Relaxed point defects in Cu2SiSe2S (Cmc21)

Each is one defect in a periodic cell, named by the atoms that it adds and removes. Nearby atoms may have rearranged, and its site needn't be the most stable one. Unless it was free, the lattice is the bulk crystal's, which may come from another functional.

Si in place of one S atom (Cu24S11Se24Si13, charge -1, atomic moments summing to 0.6 μB), loosely relaxed in r2SCAN:
72
Lattice="11.4252 0 0 0 0 12.4506 5.7126 -9.8623 6.2253" pbc="T T T"
S 5.708 -0.959 0.882
Cu 7.455 -4.412 3.045
Cu 3.99 -4.409 3.057
Cu 1.731 -1.113 3.067
Cu 9.716 -1.102 3.071
Si 11.432 -4.343 3.168
Si 5.72 -1.034 3.158
Se 9.559 -5.405 3.806
Se 13.304 -5.399 3.813
Se 3.852 -2.108 3.789
Se 7.585 -2.111 3.786
S 5.72 -5.549 3.943
S 11.429 -2.289 3.981
Cu 7.477 -8.853 6.113
Cu 15.344 -8.846 6.13
Cu 9.648 -5.42 6.202
Cu 13.195 -5.412 6.212
Cu 4.005 -2.119 6.163
Cu 7.402 -2.112 6.158
Si 11.417 -8.767 6.274
Si 5.715 -5.57 6.266
Si 11.422 -2.246 6.265
Se 9.514 -7.742 6.906
Se 13.317 -7.736 6.909
Se 3.862 -4.394 6.895
Se 7.564 -4.388 6.885
Se 1.864 -1.172 6.897
Se 9.557 -1.179 6.909
Si 5.707 -7.732 6.987
S 11.424 -4.3 7.099
S 5.708 -0.953 7.103
Cu 9.656 -7.74 9.301
Cu 13.217 -7.738 9.302
Si 5.715 -7.626 9.297
Cu 4.023 -4.417 9.273
Cu 7.43 -4.413 9.263
Cu 1.74 -1.148 9.273
Cu 9.723 -1.136 9.286
Si 11.431 -4.352 9.377
Si 5.72 -1.027 9.383
Se 9.555 -5.415 10.012
Se 13.308 -5.41 10.012
Se 3.857 -2.112 10.022
Se 7.587 -2.105 10.014
Se 7.57 -8.71 10.077
Se 15.29 -8.707 10.092
S 11.43 -8.842 10.198
S 5.723 -5.575 10.234
S 11.435 -2.295 10.203
Cu 7.409 -8.73 12.429
Cu 15.421 -8.738 12.448
Cu 9.683 -5.431 12.393
Cu 13.151 -5.435 12.394
Cu 4.028 -2.167 12.394
Cu 7.383 -2.148 12.382
Si 11.42 -8.779 12.483
Si 5.708 -5.514 12.465
Si 11.423 -2.276 12.483
Se 9.55 -7.726 13.122
Se 13.291 -7.727 13.127
Se 3.843 -4.453 13.134
Se 7.571 -4.439 13.122
Se 9.539 -1.252 13.141
Se 1.882 -1.249 13.138
S 5.709 -7.548 13.338
S 11.423 -4.314 13.335
Cu 9.719 -7.685 15.497
Cu 13.148 -7.68 15.501
Si 5.718 -7.591 15.603
Se 7.592 -8.703 16.186
Se 15.267 -8.697 16.195
S 11.429 -8.84 16.434

Si in place of one Se atom (Cu24S12Se23Si13, charge -2), loosely relaxed in r2SCAN:
72
Lattice="11.4252 0 0 0 0 12.4506 5.7126 -9.8623 6.2253" pbc="T T T"
S 5.719 -0.983 0.871
Cu 3.985 -4.435 3.052
Cu 7.471 -4.449 3.058
Cu 1.711 -1.099 3.08
Cu 9.727 -1.098 3.075
Si 11.406 -4.355 3.174
Si 5.748 -1.073 3.159
Se 9.559 -5.467 3.809
Se 13.29 -5.407 3.808
Se 3.894 -2.159 3.786
Se 7.616 -2.155 3.783
S 5.709 -5.567 3.951
S 11.435 -2.303 3.962
Cu 7.374 -8.688 6.144
Cu 15.456 -8.701 6.123
Si 5.677 -5.596 6.236
Cu 9.648 -5.443 6.207
Cu 13.173 -5.405 6.202
Cu 7.408 -2.165 6.16
Si 11.42 -2.229 6.249
Cu 3.956 -2.111 6.166
Si 11.427 -8.778 6.271
Se 9.554 -7.752 6.916
Se 13.315 -7.73 6.886
Se 7.531 -4.454 6.898
Se 3.85 -4.41 6.902
Se 9.537 -1.187 6.899
Se 1.825 -1.081 6.854
S 5.684 -7.519 7.051
S 11.415 -4.274 7.09
S 5.712 -0.98 7.094
Cu 1.727 -1.127 9.23
Cu 9.791 -7.744 9.322
Cu 13.237 -7.657 9.269
Cu 7.403 -4.484 9.293
Cu 4.032 -4.43 9.29
Cu 9.682 -1.149 9.274
Si 11.42 -4.308 9.38
Si 5.727 -1.052 9.369
Si 7.917 -8.849 9.889
Si 5.992 -7.859 9.926
Se 9.575 -5.432 9.988
Se 13.302 -5.371 10.019
Se 7.577 -2.158 10.01
Se 3.848 -2.112 10.003
Se 15.286 -8.698 10.063
S 11.561 -8.887 10.212
S 11.427 -2.256 10.188
S 5.687 -5.612 10.3
Cu 7.106 -8.645 12.039
Cu 15.338 -8.74 12.434
Cu 9.693 -5.474 12.378
Cu 13.111 -5.402 12.402
Cu 3.965 -2.111 12.39
Cu 7.449 -2.136 12.398
Si 11.392 -8.789 12.483
Si 5.684 -5.463 12.485
Si 11.428 -2.222 12.491
Se 9.487 -7.787 13.084
Se 13.244 -7.702 13.136
Se 3.807 -4.401 13.14
Se 7.583 -4.441 13.135
Se 1.851 -1.14 13.132
Se 9.565 -1.139 13.129
S 11.386 -4.275 13.345
S 5.629 -7.51 13.362
Cu 9.716 -7.74 15.45
Cu 13.143 -7.693 15.509
Si 5.695 -7.607 15.598
Se 7.568 -8.697 16.211
Se 15.253 -8.711 16.209
S 11.428 -8.87 16.422

Si in place of one Se atom (Cu24S12Se23Si13, charge -1, atomic moments summing to 0.6 μB), relaxed in r2SCAN:
72
Lattice="11.4252 0 0 0 0 12.4506 5.7126 -9.8623 6.2253" pbc="T T T"
S 5.712 -0.985 0.873
Cu 1.832 -1.177 3.038
Cu 3.966 -4.441 3.052
Cu 7.46 -4.442 3.059
Cu 9.728 -1.118 3.068
Si 11.422 -4.342 3.159
Si 5.756 -1.063 3.153
Se 9.565 -5.432 3.795
Se 13.287 -5.413 3.807
Se 3.912 -2.163 3.827
Se 7.609 -2.151 3.79
S 5.703 -5.566 3.951
S 11.454 -2.286 3.963
Cu 7.369 -8.664 6.144
Cu 15.455 -8.699 6.123
Si 5.679 -5.589 6.236
Cu 9.668 -5.415 6.185
Cu 13.166 -5.413 6.196
Cu 7.409 -2.165 6.168
Cu 3.959 -2.122 6.212
Si 11.424 -8.785 6.267
Si 11.419 -2.22 6.259
Se 1.828 -1.066 6.849
Se 9.551 -7.731 6.893
Se 13.311 -7.735 6.882
Se 7.539 -4.455 6.89
Se 3.843 -4.422 6.9
Se 9.535 -1.186 6.909
S 5.675 -7.513 7.061
S 11.428 -4.269 7.097
S 5.718 -0.975 7.105
Cu 1.721 -1.124 9.229
Cu 9.805 -7.727 9.288
Cu 13.211 -7.665 9.26
Cu 4.049 -4.451 9.279
Cu 7.389 -4.466 9.276
Cu 9.685 -1.16 9.285
Si 11.426 -4.335 9.383
Si 5.713 -1.053 9.378
Si 7.892 -8.844 9.885
Si 5.934 -7.843 9.906
Se 9.554 -5.427 10.007
Se 13.309 -5.387 10.021
Se 7.566 -2.154 10.014
Se 3.838 -2.132 9.999
Se 15.268 -8.721 10.065
S 11.54 -8.884 10.216
S 11.425 -2.28 10.198
S 5.706 -5.629 10.299
Cu 7.139 -8.653 12.035
Cu 15.341 -8.741 12.438
Cu 9.696 -5.464 12.398
Cu 13.123 -5.408 12.402
Cu 3.968 -2.112 12.382
Cu 7.435 -2.142 12.398
Si 11.391 -8.786 12.498
Si 5.689 -5.466 12.5
Si 11.41 -2.214 12.489
Se 9.481 -7.777 13.086
Se 13.245 -7.702 13.144
Se 3.811 -4.397 13.138
Se 7.583 -4.438 13.14
Se 1.852 -1.123 13.104
Se 9.551 -1.136 13.128
S 11.4 -4.269 13.331
S 5.633 -7.513 13.359
Cu 9.707 -7.717 15.459
Cu 13.144 -7.702 15.519
Si 5.693 -7.612 15.604
Se 7.57 -8.695 16.214
Se 15.253 -8.718 16.211
S 11.415 -8.866 16.425

Si in place of one Cu atom (Cu23S12Se24Si13, charge +3), loosely relaxed in r2SCAN:
72
Lattice="11.4252 0 0 0 0 12.4506 5.7126 -9.8623 6.2253" pbc="T T T"
S 5.684 -1.02 0.884
Cu 3.97 -4.425 3.035
Cu 7.482 -4.392 3.014
Cu 1.785 -1.102 3.09
Cu 9.72 -1.119 3.071
Si 11.442 -4.323 3.165
Si 5.717 -1.064 3.188
Se 9.56 -5.397 3.783
Se 13.299 -5.414 3.782
Se 3.846 -2.151 3.806
Se 7.598 -2.118 3.788
S 5.738 -5.52 3.916
S 11.445 -2.271 3.972
Si 11.468 -8.916 6.188
Si 7.552 -8.753 6.164
Cu 15.416 -8.728 6.171
Si 5.735 -5.465 6.172
Cu 9.641 -5.376 6.153
Cu 13.112 -5.445 6.15
Cu 3.958 -2.204 6.194
Cu 7.422 -2.125 6.157
Si 11.411 -2.224 6.259
Se 9.528 -7.736 6.915
Se 13.233 -7.742 6.9
Se 3.836 -4.539 6.893
Se 7.567 -4.424 6.905
Se 1.87 -1.184 6.935
Se 9.542 -1.16 6.891
S 5.781 -7.625 7.031
S 11.41 -4.287 7.08
S 5.685 -1.003 7.084
Cu 9.654 -7.708 9.338
Cu 13.134 -7.692 9.28
Cu 4.015 -4.463 9.268
Cu 7.452 -4.426 9.287
Cu 1.761 -1.172 9.314
Si 5.72 -1.084 9.343
Cu 9.697 -1.137 9.26
Si 11.435 -4.359 9.353
Si 5.733 -7.66 9.528
Se 15.254 -8.696 10.013
Se 9.561 -5.41 10.011
Se 13.307 -5.405 9.998
Se 3.857 -2.162 10.004
Se 7.59 -2.129 10.005
Se 7.602 -8.724 10.103
S 11.415 -8.864 10.201
S 5.736 -5.583 10.212
S 11.41 -2.281 10.19
Cu 15.407 -8.73 12.404
Cu 13.118 -5.457 12.37
Cu 9.761 -5.408 12.39
Cu 4.008 -2.177 12.365
Si 11.302 -2.237 12.423
Cu 7.39 -2.141 12.372
Si 11.408 -8.811 12.49
Cu 7.433 -8.739 12.504
Si 5.725 -5.477 12.499
Se 9.55 -7.706 13.143
Se 13.28 -7.742 13.117
Se 3.816 -4.453 13.115
Se 7.61 -4.432 13.102
Se 1.856 -1.109 13.127
Se 9.508 -1.143 13.143
S 11.477 -4.227 13.323
S 5.696 -7.551 13.358
Cu 9.758 -7.67 15.501
Cu 13.137 -7.696 15.488
Si 5.604 -7.556 15.592
Se 7.59 -8.697 16.287
Se 15.244 -8.707 16.251
S 11.428 -8.885 16.404

Si in place of one Cu atom (Cu23S12Se24Si13, charge +2, atomic moments summing to 0.7 μB), relaxed in r2SCAN:
72
Lattice="11.4252 0 0 0 0 12.4506 5.7126 -9.8623 6.2253" pbc="T T T"
S 5.743 -1.015 0.875
Cu 4.016 -4.421 3.066
Cu 7.45 -4.422 3.057
Cu 1.762 -1.088 3.051
Cu 9.721 -1.116 3.075
Si 11.45 -4.338 3.164
Si 5.733 -1.056 3.171
Se 9.567 -5.404 3.79
Se 13.319 -5.411 3.791
Se 3.848 -2.119 3.777
Se 7.601 -2.127 3.791
S 5.732 -5.56 3.999
S 11.443 -2.283 3.963
Si 7.495 -8.837 6.084
Si 11.473 -8.89 6.196
Cu 15.385 -8.719 6.191
Cu 9.614 -5.442 6.168
Cu 13.111 -5.424 6.164
Si 11.399 -2.234 6.249
Cu 3.962 -2.109 6.151
Cu 7.422 -2.149 6.161
Si 5.648 -5.434 6.297
Se 9.533 -7.801 6.877
Se 13.239 -7.723 6.906
Se 3.774 -4.383 6.899
Se 7.547 -4.437 6.925
Se 1.843 -1.16 6.891
Se 9.535 -1.17 6.899
S 11.377 -4.297 7.077
S 5.704 -0.993 7.079
S 5.495 -7.432 7.23
Cu 9.64 -7.736 9.297
Cu 13.155 -7.716 9.292
Cu 3.978 -4.434 9.277
Cu 7.449 -4.42 9.303
Cu 1.763 -1.195 9.261
Si 5.745 -1.072 9.341
Cu 9.717 -1.133 9.269
Si 11.424 -4.369 9.351
Si 5.645 -7.587 9.464
Se 7.534 -8.682 10.019
Se 9.555 -5.434 10
Se 13.294 -5.418 10.006
Se 3.876 -2.135 10.006
Se 7.609 -2.125 10.013
Se 15.234 -8.708 10.074
S 11.411 -8.861 10.192
S 5.707 -5.543 10.239
S 11.428 -2.296 10.18
Cu 7.412 -8.727 12.41
Cu 15.414 -8.729 12.448
Cu 9.721 -5.431 12.378
Cu 13.122 -5.449 12.38
Si 11.37 -2.263 12.43
Cu 4.102 -2.226 12.36
Cu 7.457 -2.149 12.386
Si 11.423 -8.805 12.48
Si 5.725 -5.492 12.512
Se 9.549 -7.731 13.11
Se 13.287 -7.732 13.124
Se 3.827 -4.472 13.144
Se 7.603 -4.44 13.135
Se 1.941 -1.241 13.1
Se 9.574 -1.145 13.144
S 11.441 -4.265 13.321
S 5.715 -7.556 13.36
Cu 9.822 -7.654 15.462
Cu 13.182 -7.697 15.494
Si 5.677 -7.58 15.607
Se 7.665 -8.726 16.152
Se 15.294 -8.712 16.27
S 11.469 -8.879 16.402

One interstitial Cu atom (Cu49S24Se48Si24, charge +1), relaxed in r2SCAN:
145
Lattice="0 -13.1497 6.2253 11.4252 6.5748 6.2253 -11.4252 6.5748 6.2253" pbc="T T T"
Cu -1.714 -1.135 3.046
Si 0.002 -4.344 3.148
Cu 1.72 -1.144 3.051
Cu -3.986 2.155 3.056
Si -0.009 2.236 3.141
Cu 3.989 2.151 3.054
Se -1.871 1.156 3.791
Se 1.863 1.158 3.774
S -0.002 -2.298 3.979
Cu 1.571 1.049 6.113
Cu 1.714 -5.459 6.178
Cu -1.725 -5.435 6.174
Cu -3.989 -2.165 6.188
Cu 3.988 -2.175 6.164
Si 5.712 0.949 6.203
Cu -1.74 1.137 6.175
Cu -7.446 4.428 6.176
Cu -3.982 4.428 6.172
Cu 4.017 4.385 6.197
Cu 7.379 4.391 6.205
Si 0.004 -8.814 6.261
Si -0.008 -2.251 6.26
Si -5.713 1.064 6.282
Si 0 4.342 6.259
Se 3.811 2.022 6.847
Se 7.613 2.024 6.845
Se 1.873 -7.75 6.912
Se -1.86 -7.734 6.898
Se -3.841 -4.456 6.909
Se 3.839 -4.468 6.892
Se -1.87 -1.167 6.896
Se 1.868 -1.188 6.908
Se -7.584 2.129 6.914
Se -3.843 2.132 6.915
Se -9.567 5.417 6.898
Se -1.863 5.417 6.896
Se 1.883 5.396 6.9
Se 9.536 5.398 6.896
S 0.001 -10.864 7.091
S 0.001 -4.291 7.097
S 5.715 -1.051 7.095
S -5.711 -0.991 7.1
S -0.013 2.296 7.098
S -5.713 5.571 7.085
S 5.701 5.648 7.126
Cu 5.711 3.298 7.893
Cu -1.723 -7.713 9.278
Cu 1.725 -7.721 9.292
Cu -7.437 -4.428 9.286
Cu -3.988 -4.427 9.291
Cu 3.976 -4.43 9.269
Cu 7.449 -4.43 9.273
Cu -9.702 -1.143 9.281
Cu -1.724 -1.146 9.279
Cu 1.724 -1.143 9.287
Cu 9.699 -1.144 9.284
Cu -7.443 2.138 9.294
Cu -3.983 2.138 9.296
Cu 3.972 2.15 9.285
Cu 7.463 2.151 9.281
Cu -1.722 5.427 9.274
Cu 1.715 5.437 9.276
Cu -3.988 8.726 9.284
Cu 3.991 8.739 9.28
Si -5.712 -7.636 9.383
Si 5.712 -7.628 9.376
Si -0.002 -4.35 9.38
Si -5.713 -1.066 9.386
Si 5.712 -1.085 9.391
Si -0.004 2.231 9.375
Si -5.713 5.488 9.352
Si 5.71 5.564 9.398
Si 0.008 8.81 9.367
Se -3.84 -8.7 10.019
Se 3.849 -8.702 10.029
Se -1.872 -5.42 10.014
Se 1.866 -5.424 10.018
Se -7.587 -2.132 10.018
Se -3.841 -2.131 10.022
Se 3.838 -2.139 10.019
Se 7.585 -2.141 10.021
Se -1.858 1.15 10.022
Se -9.568 1.152 10.023
Se 1.871 1.158 10.015
Se 9.553 1.156 10.016
Se -7.588 4.441 10.01
Se -3.839 4.439 10.012
Se 3.843 4.464 10.025
Se 7.58 4.466 10.024
Se -1.864 7.73 10
Se 1.872 7.731 10.01
S -0.007 -8.871 10.208
S -5.714 -5.584 10.206
S 5.71 -5.563 10.18
S -0.002 -2.298 10.206
S -5.714 0.986 10.208
S 5.714 0.964 10.228
S -0.002 4.277 10.205
S -5.716 7.547 10.174
S 5.711 7.6 10.226
Cu -1.572 7.623 12.341
Cu -9.698 -5.435 12.393
Cu -1.726 -5.435 12.393
Cu 1.721 -5.449 12.398
Si 5.712 -5.439 12.442
Cu 9.701 -5.442 12.398
Cu -7.438 -2.154 12.4
Cu -3.987 -2.153 12.403
Cu 3.979 -2.139 12.399
Cu 7.446 -2.137 12.399
Cu -1.716 1.122 12.403
Cu 1.725 1.139 12.399
Cu -3.99 4.391 12.391
Cu 3.985 4.418 12.417
Cu 1.733 7.714 12.393
Si -5.709 -5.524 12.486
Si 0.002 -2.24 12.488
Si -5.712 1.04 12.488
Si 5.715 1.044 12.511
Si 0.008 4.323 12.485
Si -0.006 10.917 12.484
Se -7.578 -4.455 13.128
Se -3.841 -4.45 13.132
Se 3.832 -4.434 13.124
Se 7.592 -4.433 13.126
Se -1.866 -1.176 13.134
Se 1.865 -1.156 13.127
Se -3.838 2.103 13.123
Se 3.845 2.12 13.13
Se -1.868 5.385 13.131
Se 1.867 5.411 13.124
S 0 -4.291 13.318
S -5.713 -1.009 13.327
S 5.712 -1.004 13.324
S 0.001 2.284 13.322
S 0.015 8.872 13.323
Cu -1.725 -1.148 15.514
Cu 1.721 -1.14 15.506
Si 0.003 2.224 15.605
Se 3.839 -2.122 16.246
Se -1.866 1.151 16.24
Se 1.871 1.155 16.241
Se -3.852 -2.127 16.261
S 0.001 -2.296 16.433
S -0.002 4.276 16.431
